Relaxed surfaces of ZnAl4FeMn9B10 (Amm2)

Miller indices refer to the conventional cell with roughly a = 2.8 Å, b = 14.4 Å, c = 11.0 Å. A slab's termination, or an adsorbate's site, needn't be the most stable one. Unless it was free, the lattice is the bulk crystal's, which may come from another functional.

A (001) slab (16 Al, 40 B, 4 Fe, 36 Mn and 4 Zn atoms), relaxed in PBEsol with the first 30 atoms held:
100
Lattice="5.6115 0 0 0 14.3441 0 0 0 23.7102" pbc="T T F"
B 0 1.44 10.395
B 2.806 1.44 10.395
B 0 4.313 10.385
B 2.806 4.313 10.385
B 0 7.172 10.408
B 2.806 7.172 10.408
B 0 10.031 10.385
B 2.806 10.031 10.385
B 0 12.904 10.395
B 2.806 12.904 10.395
Fe 1.403 0 11.03
Fe 4.209 0 11.03
Mn 1.403 5.719 11.026
Mn 4.209 5.719 11.026
Mn 1.403 8.625 11.026
Mn 4.209 8.625 11.026
Mn 1.403 2.896 11.058
Mn 4.209 2.896 11.058
Mn 1.403 11.448 11.058
Mn 4.209 11.448 11.058
Al 0 1.43 12.652
Al 2.806 1.43 12.652
Al 0 4.331 12.66
Al 2.806 4.331 12.66
Zn 0 7.172 12.663
Zn 2.806 7.172 12.663
Al 0 10.014 12.66
Al 2.806 10.014 12.66
Al 0 12.914 12.652
Al 2.806 12.914 12.652
Zn 0 0 7.138
Zn 2.806 0 7.138
Al 0 2.85 7.109
Al 2.806 2.85 7.109
Al 0 5.746 7.095
Al 2.806 5.746 7.095
Al 0 8.598 7.095
Al 2.806 8.598 7.095
Al 0 11.494 7.109
Al 2.806 11.494 7.109
Mn 1.403 4.301 8.73
Mn 4.209 4.301 8.73
Mn 1.403 7.172 8.747
Mn 4.209 7.172 8.747
Mn 1.403 10.043 8.73
Mn 4.209 10.043 8.73
Mn 1.403 1.441 8.764
Mn 4.209 1.441 8.764
Mn 1.403 12.904 8.764
Mn 4.209 12.904 8.764
B 0 0 9.423
B 2.806 0 9.423
B 0 2.872 9.418
B 2.806 2.872 9.418
B 0 5.743 9.411
B 2.806 5.743 9.411
B 0 8.602 9.411
B 2.806 8.602 9.411
B 0 11.472 9.418
B 2.806 11.472 9.418
Mn 1.403 0 14.246
Mn 4.209 0 14.246
Mn 1.403 2.864 14.222
Mn 4.209 2.864 14.222
Mn 1.403 11.481 14.222
Mn 4.209 11.481 14.222
Mn 1.403 5.716 14.265
Mn 4.209 5.716 14.265
Mn 1.403 8.628 14.265
Mn 4.209 8.628 14.265
B 0 1.435 14.921
B 2.806 1.435 14.921
B 0 4.297 14.914
B 2.806 4.297 14.914
B 0 7.172 14.909
B 2.806 7.172 14.909
B 0 10.047 14.914
B 2.806 10.047 14.914
B 0 12.909 14.921
B 2.806 12.909 14.921
B 0 0 15.967
B 2.806 0 15.967
B 0 2.869 15.96
B 2.806 2.869 15.96
B 0 5.74 15.961
B 2.806 5.74 15.961
B 0 8.604 15.961
B 2.806 8.604 15.961
B 0 11.476 15.96
B 2.806 11.476 15.96
Fe 1.403 7.172 16.428
Fe 4.209 7.172 16.428
Mn 1.403 1.439 16.479
Mn 4.209 1.439 16.479
Mn 1.403 4.305 16.46
Mn 4.209 4.305 16.46
Mn 1.403 10.039 16.46
Mn 4.209 10.039 16.46
Mn 1.403 12.905 16.479
Mn 4.209 12.905 16.479

A (001) slab (16 Al, 40 B, 4 Fe, 36 Mn and 4 Zn atoms), relaxed in PBEsol with the first 30 atoms held:
100
Lattice="5.6115 0 0 0 14.3441 0 0 0 23.7199" pbc="T T F"
Zn 0 0 11.068
Zn 2.806 0 11.068
Al 0 2.841 11.065
Al 2.806 2.841 11.065
Al 0 5.742 11.057
Al 2.806 5.742 11.057
Al 0 8.602 11.057
Al 2.806 8.602 11.057
Al 0 11.503 11.065
Al 2.806 11.503 11.065
Mn 1.403 1.459 12.71
Mn 4.209 1.459 12.71
Mn 1.403 4.307 12.652
Mn 4.209 4.307 12.652
Mn 1.403 7.172 12.676
Mn 4.209 7.172 12.676
Mn 1.403 10.037 12.652
Mn 4.209 10.037 12.652
Mn 1.403 12.885 12.71
Mn 4.209 12.885 12.71
B 0 0 13.313
B 2.806 0 13.313
B 0 2.878 13.336
B 2.806 2.878 13.336
B 0 5.743 13.328
B 2.806 5.743 13.328
B 0 8.601 13.328
B 2.806 8.601 13.328
B 0 11.466 13.336
B 2.806 11.466 13.336
Mn 1.403 0 7.23
Mn 4.209 0 7.23
Mn 1.403 2.872 7.251
Mn 4.209 2.872 7.251
Mn 1.403 5.738 7.26
Mn 4.209 5.738 7.26
Mn 1.403 8.606 7.26
Mn 4.209 8.606 7.26
Mn 1.403 11.473 7.251
Mn 4.209 11.473 7.251
B 0 7.172 7.722
B 2.806 7.172 7.722
B 0 1.432 7.76
B 2.806 1.432 7.76
B 0 4.301 7.761
B 2.806 4.301 7.761
B 0 10.043 7.761
B 2.806 10.043 7.761
B 0 12.912 7.76
B 2.806 12.912 7.76
B 0 0 8.805
B 2.806 0 8.805
B 0 2.873 8.803
B 2.806 2.873 8.803
B 0 5.74 8.789
B 2.806 5.74 8.789
B 0 8.604 8.789
B 2.806 8.604 8.789
B 0 11.471 8.803
B 2.806 11.471 8.803
Mn 1.403 1.453 9.454
Mn 4.209 1.453 9.454
Mn 1.403 4.311 9.498
Mn 4.209 4.311 9.498
Fe 1.403 7.172 9.487
Fe 4.209 7.172 9.487
Mn 1.403 10.034 9.498
Mn 4.209 10.034 9.498
Mn 1.403 12.891 9.454
Mn 4.209 12.891 9.454
B 0 1.443 14.317
B 2.806 1.443 14.317
B 0 4.318 14.303
B 2.806 4.318 14.303
B 0 7.172 14.3
B 2.806 7.172 14.3
B 0 10.026 14.303
B 2.806 10.026 14.303
B 0 12.901 14.317
B 2.806 12.901 14.317
Fe 1.403 0 14.947
Fe 4.209 0 14.947
Mn 1.403 2.909 14.987
Mn 4.209 2.909 14.987
Mn 1.403 5.737 14.964
Mn 4.209 5.737 14.964
Mn 1.403 8.607 14.964
Mn 4.209 8.607 14.964
Mn 1.403 11.435 14.987
Mn 4.209 11.435 14.987
Al 0 1.426 16.615
Al 2.806 1.426 16.615
Al 0 4.343 16.612
Al 2.806 4.343 16.612
Zn 0 7.172 16.584
Zn 2.806 7.172 16.584
Al 0 10.001 16.612
Al 2.806 10.001 16.612
Al 0 12.918 16.615
Al 2.806 12.918 16.615

A (104) slab (24 Al, 60 B, 6 Fe, 54 Mn and 6 Zn atoms, net moment 14.5 μB), relaxed in PBEsol with the first 50 atoms held:
150
Lattice="10.6447 0 0 -0.9801 10.5995 0 0 0 24.8327" pbc="T T F"
B 8.852 1.635 11.072
B 0.158 3.751 11.088
B 2.084 5.872 11.083
B 4.01 7.984 11.083
B 5.944 10.097 11.088
Fe 10.437 0.189 11.255
Mn 1.758 2.316 11.275
Mn 3.644 4.418 11.252
Mn 5.601 6.564 11.252
Mn 7.52 8.635 11.275
Al 4.294 1.945 11.434
Zn 6.21 4.044 11.437
Al 8.123 6.145 11.434
Al -0.571 8.292 11.429
Al 1.355 10.405 11.429
Mn 6.817 1.516 11.625
Mn 8.783 3.672 11.625
Mn 0.027 5.804 11.584
Mn 1.97 7.91 11.601
Mn 3.888 10.038 11.584
B 8.398 0.099 11.785
B 10.339 2.228 11.785
B 1.625 4.355 11.778
B 3.563 6.457 11.794
B 5.478 8.58 11.778
B 7.373 2.983 13.038
B 0.605 7.22 13.049
B 2.531 9.333 13.049
B 5.445 0.846 13.055
B 9.324 5.099 13.055
Fe 8.958 1.538 13.221
Mn 0.279 3.665 13.241
Mn 2.165 5.766 13.218
Mn 4.122 7.913 13.218
Mn 6.041 9.984 13.241
Al 0.856 1.154 13.395
Al 2.815 3.294 13.401
Zn 4.731 5.392 13.403
Al 6.644 7.493 13.401
Al 8.594 9.641 13.395
Mn 3.389 0.787 13.55
Mn 9.193 7.153 13.55
Mn 5.338 2.864 13.591
Mn 7.304 5.02 13.591
Mn 0.491 9.258 13.567
B 0.146 5.703 13.744
B 3.999 9.929 13.744
B 6.919 1.448 13.751
B 8.86 3.576 13.751
B 2.084 7.805 13.76
B 3.166 0.999 7.199
B 5.088 3.12 7.174
B 7.027 5.246 7.174
B 8.961 7.355 7.199
B 0.241 9.486 7.21
Zn 9.214 1.304 7.358
Al 0.515 3.416 7.365
Al 2.447 5.568 7.38
Al 4.345 7.65 7.38
Al 6.311 9.772 7.365
Mn 6.67 1.686 7.469
B 6.589 3.698 7.539
Mn 8.6 3.803 7.469
Mn -0.103 5.921 7.47
B -0.18 7.931 7.538
B 1.751 10.048 7.538
Mn 3.759 10.157 7.47
B 4.667 1.573 7.569
B 8.528 5.808 7.569
Fe 1.803 8.062 7.559
Mn 1.189 0.871 7.726
Mn 3.105 2.987 7.731
Mn 5.038 5.112 7.725
Mn 6.976 7.233 7.731
Mn 8.907 9.335 7.726
B 10.351 0.268 9.091
B 1.648 2.389 9.113
B 3.58 4.508 9.109
B 5.506 6.62 9.109
B 7.437 8.739 9.113
Mn 3.247 0.953 9.34
Mn 5.139 3.058 9.294
Mn 7.092 5.2 9.294
Mn 9.015 7.278 9.34
Fe 0.298 9.434 9.367
Al 5.77 0.57 9.473
Zn 7.69 2.694 9.501
Al 9.628 4.802 9.473
Al 0.925 6.949 9.464
Al 2.83 9.039 9.464
Mn 8.312 0.168 9.648
Mn 10.263 2.307 9.648
Mn 1.537 4.431 9.641
Mn 3.473 6.539 9.647
Mn 5.394 8.661 9.641
B 1.203 0.856 9.81
B 3.139 2.971 9.812
B 5.08 5.074 9.827
B 6.995 7.2 9.812
B 8.923 9.323 9.81
B 2.003 0.108 15.016
B 3.931 2.226 15.013
B 5.852 4.37 14.999
B 7.81 6.48 15.013
B 9.741 8.595 15.016
Mn 5.533 0.759 15.198
Fe 7.463 2.901 15.182
Mn 9.418 5.02 15.198
Mn 0.675 7.131 15.184
Mn 2.626 9.271 15.184
Zn 3.243 6.749 15.345
Al 8.084 0.397 15.369
Al 10.014 2.513 15.369
Al 1.315 4.64 15.371
Al 5.165 8.863 15.371
Mn 10.633 0.011 15.522
Mn 1.898 2.136 15.501
Mn 3.838 4.233 15.521
Mn 5.803 6.388 15.521
Mn 7.713 8.512 15.501
B 3.494 0.691 15.714
B 5.419 2.814 15.716
B 7.362 4.944 15.716
B 9.299 7.057 15.714
B 0.586 9.171 15.739
Fe 5.914 4.313 17.049
Mn 2.042 0.114 17.099
Mn 3.956 2.198 17.105
Mn 7.84 6.458 17.105
Mn 9.739 8.555 17.099
B 4.358 5.732 17.195
B 0.478 1.505 17.266
B 2.415 3.623 17.274
B 6.279 7.861 17.274
B 8.21 9.985 17.266
Mn 9.116 1.394 17.376
Mn 0.393 3.519 17.357
Mn 2.344 5.627 17.397
Mn 4.278 7.747 17.397
Mn 6.196 9.884 17.357
Al 6.568 1.798 17.466
Al 8.479 3.894 17.466
Al -0.216 6.029 17.472
Zn 1.724 8.134 17.463
Al 3.641 10.259 17.472
B 1.971 2.084 17.65
B 3.929 4.19 17.628
B 5.854 6.302 17.628
B 7.771 8.445 17.65
B -0.923 10.547 17.636

A (011) slab (16 Al, 40 B, 4 Fe, 36 Mn and 4 Zn atoms, net moment 0.1 μB), relaxed in PBEsol with the first 50 atoms held:
100
Lattice="5.6115 0 0 0 9.0455 0 0 0 31.7172" pbc="T T F"
Mn 1.403 0.087 11.958
Mn 4.209 0.087 11.958
Al 0 2.222 12.329
Al 2.806 2.222 12.329
B 0 7.6 12.288
B 2.806 7.6 12.288
B 0 5.872 12.387
B 2.806 5.872 12.387
Mn 1.403 4.342 12.741
Mn 4.209 4.342 12.741
Mn 1.403 6.875 13.653
Mn 4.209 6.875 13.653
B 0 5.347 14.049
B 2.806 5.347 14.049
B 0 3.606 14.129
B 2.806 3.606 14.129
Al 0 8.972 14.103
Al 2.806 8.972 14.103
Mn 1.403 2.055 14.468
Mn 4.209 2.055 14.468
Mn 1.403 4.571 15.423
Mn 4.209 4.571 15.423
B 0 3.066 15.773
B 2.806 3.066 15.773
Zn 0 6.721 15.836
Zn 2.806 6.721 15.836
B 0 1.339 15.881
B 2.806 1.339 15.881
Mn 1.403 8.878 16.25
Mn 4.209 8.878 16.25
Mn 1.403 2.352 17.17
Mn 4.209 2.352 17.17
B 0 0.794 17.531
B 2.806 0.794 17.531
Al 0 4.466 17.566
Al 2.806 4.466 17.566
B 0 8.089 17.617
B 2.806 8.089 17.617
Mn 1.403 6.565 18.028
Mn 4.209 6.565 18.028
Fe 1.403 0.039 18.912
Fe 4.209 0.039 18.912
Al 0 2.161 19.327
Al 2.806 2.161 19.327
B 0 7.555 19.286
B 2.806 7.555 19.286
B 0 5.821 19.388
B 2.806 5.821 19.388
Mn 1.403 4.271 19.717
Mn 4.209 4.271 19.717
B 0 3.828 7.334
B 2.806 3.828 7.334
Mn 1.403 2.305 7.604
Mn 4.209 2.305 7.604
Mn 1.403 4.647 8.529
Mn 4.209 4.647 8.529
Al 0 6.775 8.715
Al 2.806 6.775 8.715
B 0 1.327 8.802
B 2.806 1.327 8.802
B 0 3.119 8.913
B 2.806 3.119 8.913
Mn 1.403 8.899 9.272
Mn 4.209 8.899 9.272
Fe 1.403 2.338 10.266
Fe 4.209 2.338 10.267
B 0 0.811 10.517
B 2.806 0.811 10.517
Al 0 4.501 10.618
Al 2.806 4.501 10.618
B 0 8.125 10.621
B 2.806 8.125 10.621
Mn 1.403 6.595 10.988
Mn 4.209 6.595 10.988
Mn 1.403 6.798 20.708
Mn 4.209 6.798 20.708
B 0 3.555 21.117
B 2.806 3.555 21.117
B 0 5.285 21.059
B 2.806 5.285 21.059
Al 0 8.905 21.054
Al 2.806 8.905 21.054
Mn 1.403 2.017 21.404
Mn 4.209 2.017 21.403
Mn 1.403 4.528 22.426
Mn 4.209 4.528 22.426
B 0 2.96 22.739
B 2.806 2.96 22.739
B 0 1.226 22.764
B 2.806 1.226 22.764
Al 0 6.677 22.975
Al 2.806 6.677 22.975
Mn 1.403 8.792 23.14
Mn 4.209 8.792 23.139
Mn 1.403 2.128 24.069
Mn 4.209 2.128 24.069
B -0.001 0.595 24.354
B 2.806 0.595 24.354
Zn 2.806 4.214 24.587
Zn 5.611 4.214 24.587

A (013) slab (24 Al, 60 B, 6 Fe, 54 Mn and 6 Zn atoms), relaxed in PBEsol with the first 62 atoms held:
150
Lattice="5.6115 0 0 0 22.2111 0 0 0 26.611" pbc="T T F"
Mn 1.403 21.207 11.238
Mn 4.209 21.207 11.238
B 0 4.982 11.348
B 2.806 4.982 11.348
Al 0 13.877 11.409
Al 2.806 13.877 11.409
B 0 0.558 11.46
B 2.806 0.558 11.46
Mn 1.403 6.503 11.619
Mn 4.209 6.503 11.619
Mn 1.403 18.433 11.889
Mn 4.209 18.433 11.889
B 0 2.201 12.07
B 2.806 2.201 12.07
Al 0 11.069 12.137
Al 2.806 11.069 12.137
B 0 19.987 12.197
B 2.806 19.987 12.197
Mn 1.403 3.776 12.351
Mn 4.209 3.776 12.351
Mn 1.403 15.664 12.623
Mn 4.209 15.664 12.623
Zn 0 8.317 12.845
Zn 2.806 8.317 12.845
B 0 21.622 12.785
B 2.806 21.622 12.785
B 0 17.21 12.9
B 2.806 17.21 12.9
Fe 1.403 0.964 13.043
Fe 4.209 0.964 13.043
Mn 1.403 12.882 13.311
Mn 4.209 12.882 13.311
Al 0 5.564 13.547
Al 2.806 5.564 13.547
B 0 18.837 13.489
B 2.806 18.837 13.489
B 0 14.441 13.609
B 2.806 14.441 13.609
Mn 1.403 20.376 13.789
Mn 4.209 20.376 13.789
Mn 1.403 10.138 14.074
Mn 4.209 10.138 14.074
B 0 16.073 14.221
B 2.806 16.073 14.221
Al 0 2.751 14.26
Al 2.806 2.751 14.26
B 0 11.668 14.328
B 2.806 11.668 14.328
Mn 1.403 17.633 14.458
Mn 4.209 17.633 14.458
Mn 1.403 7.311 14.798
Mn 4.209 7.311 14.798
B 0 13.297 14.908
B 2.806 13.297 14.908
B 0 8.874 15.02
B 2.806 8.874 15.02
Al 0 22.192 14.969
Al 2.806 22.192 14.969
Mn 1.403 14.819 15.179
Mn 4.209 14.819 15.179
Mn 1.403 4.538 15.449
Mn 4.209 4.538 15.449
Al 0 8.422 7.156
Al 2.806 8.422 7.156
Al 0 5.592 7.813
Al 2.806 5.592 7.813
Mn 1.403 13.049 7.799
Mn 4.209 13.049 7.799
B 0 14.55 8.165
B 2.806 14.55 8.165
Mn 1.403 10.111 8.404
Mn 4.209 10.111 8.404
Al 0 2.749 8.532
Al 2.806 2.749 8.532
B 0 11.673 8.543
B 2.806 11.673 8.543
Mn 1.403 7.351 9.078
Mn 4.209 7.351 9.078
B 0 13.272 9.316
B 2.806 13.272 9.316
Zn 0 22.194 9.275
Zn 2.806 22.194 9.275
B 0 8.907 9.368
B 2.806 8.907 9.368
Fe 1.403 14.809 9.6
Fe 4.209 14.809 9.6
Mn 1.403 4.556 9.738
Mn 4.209 4.556 9.738
B 0 10.548 9.918
B 2.806 10.548 9.918
Al 0 19.456 9.97
Al 2.806 19.456 9.97
B 0 6.127 10.054
B 2.806 6.127 10.054
Mn 1.403 12.048 10.279
Mn 4.209 12.048 10.279
Mn 1.403 1.794 10.486
Mn 4.209 1.794 10.486
Al 0 16.641 10.566
Al 2.806 16.641 10.566
B 0 7.762 10.676
B 2.806 7.762 10.676
B 0 3.346 10.767
B 2.806 3.346 10.767
Mn 1.403 9.321 10.905
Mn 4.209 9.321 10.905
B 0 10.539 15.696
B 2.806 10.539 15.696
Al 0 19.376 15.656
Al 2.806 19.376 15.656
B 0 6.092 15.762
B 2.806 6.092 15.762
Mn 1.403 12.094 15.855
Mn 4.209 12.094 15.855
Mn 1.403 1.77 16.162
Mn 4.209 1.77 16.162
B 0 7.762 16.418
B 2.806 7.762 16.418
B 0 3.32 16.47
B 2.806 3.32 16.47
Fe 1.403 9.272 16.509
Fe 4.209 9.272 16.509
Zn 0 16.569 16.547
Zn 2.806 16.569 16.547
Mn 1.403 21.224 16.796
Mn 4.209 21.224 16.796
B 0 4.968 17.132
B 2.806 4.968 17.132
Al 0 13.788 17.086
Al 2.806 13.788 17.086
B 0 0.544 17.168
B 2.806 0.544 17.168
Mn 1.403 6.489 17.253
Mn 4.209 6.489 17.253
Mn 1.403 18.463 17.537
Mn 4.209 18.463 17.537
B 0 19.993 17.746
B 2.806 19.993 17.746
B 0 2.179 17.842
B 2.806 2.179 17.842
Mn 1.403 3.699 17.978
Mn 4.209 3.699 17.978
B 0 21.576 18.505
B 2.806 21.576 18.505
Mn 1.403 0.886 18.676
Mn 4.209 0.886 18.676
B 0 18.71 18.937
B 2.806 18.71 18.937
Mn 1.403 20.22 19.293
Mn 4.209 20.22 19.293
